Relaxed crystal structures

RbTbCdTe3 (Cmcm), relaxed in r2SCAN+rVV10:
{"group": "Cmcm", "cell": {"a": 4.488, "b": 15.999, "c": 11.753}, "sites": [["Rb", "4c", 0, 0.2484, 0.25], ["Tb", "4a", 0, 0, 0], ["Cd", "4c", 0, 0.5389, 0.25], ["Te", "4c", 0, 0.9289, 0.25], ["Te", "8f", 0, 0.3695, 0.5484]]}

RbCdScTe3 (Cmcm), relaxed in r2SCAN+rVV10:
{"group": "Cmcm", "cell": {"a": 4.352, "b": 16.006, "c": 11.445}, "sites": [["Rb", "4c", 0, 0.2464, 0.25], ["Sc", "4a", 0, 0, 0], ["Cd", "4c", 0, 0.5407, 0.25], ["Te", "4c", 0, 0.93, 0.25], ["Te", "8f", 0, 0.3751, 0.5392]]}

RbTbZnTe3 (Cmcm), relaxed in r2SCAN+rVV10:
{"group": "Cmcm", "cell": {"a": 4.382, "b": 15.953, "c": 11.621}, "sites": [["Rb", "4c", 0, 0.2527, 0.25], ["Tb", "4a", 0, 0, 0], ["Zn", "4c", 0, 0.5388, 0.25], ["Te", "4c", 0, 0.9356, 0.25], ["Te", "8f", 0, 0.3711, 0.56]]}

KTbCdTe3 (Cmcm), relaxed in r2SCAN+rVV10:
{"group": "Cmcm", "cell": {"a": 4.463, "b": 15.499, "c": 11.726}, "sites": [["K", "4c", 0, 0.2448, 0.25], ["Tb", "4a", 0, 0, 0], ["Cd", "4c", 0, 0.5362, 0.25], ["Te", "4c", 0, 0.9223, 0.25], ["Te", "8f", 0, 0.3655, 0.5513]]}

KCdScTe3 (Cmcm), relaxed in r2SCAN+rVV10:
{"group": "Cmcm", "cell": {"a": 4.331, "b": 15.472, "c": 11.419}, "sites": [["K", "4c", 0, 0.2435, 0.25], ["Sc", "4a", 0, 0, 0], ["Cd", "4c", 0, 0.5387, 0.25], ["Te", "4c", 0, 0.9239, 0.25], ["Te", "8f", 0, 0.3708, 0.5415]]}

KTbZnTe3 (Cmcm), relaxed in r2SCAN+rVV10:
{"group": "Cmcm", "cell": {"a": 4.36, "b": 15.393, "c": 11.599}, "sites": [["K", "4c", 0, 0.2491, 0.25], ["Tb", "4a", 0, 0, 0], ["Zn", "4c", 0, 0.5367, 0.25], ["Te", "4c", 0, 0.9296, 0.25], ["Te", "8f", 0, 0.3669, 0.5625]]}

RbLuCdTe3 (Cmcm), relaxed in r2SCAN+rVV10:
{"group": "Cmcm", "cell": {"a": 4.425, "b": 16.014, "c": 11.624}, "sites": [["Rb", "4c", 0, 0.2479, 0.25], ["Lu", "4a", 0, 0, 0], ["Cd", "4c", 0, 0.5404, 0.25], ["Te", "4c", 0, 0.93, 0.25], ["Te", "8f", 0, 0.3717, 0.5441]]}
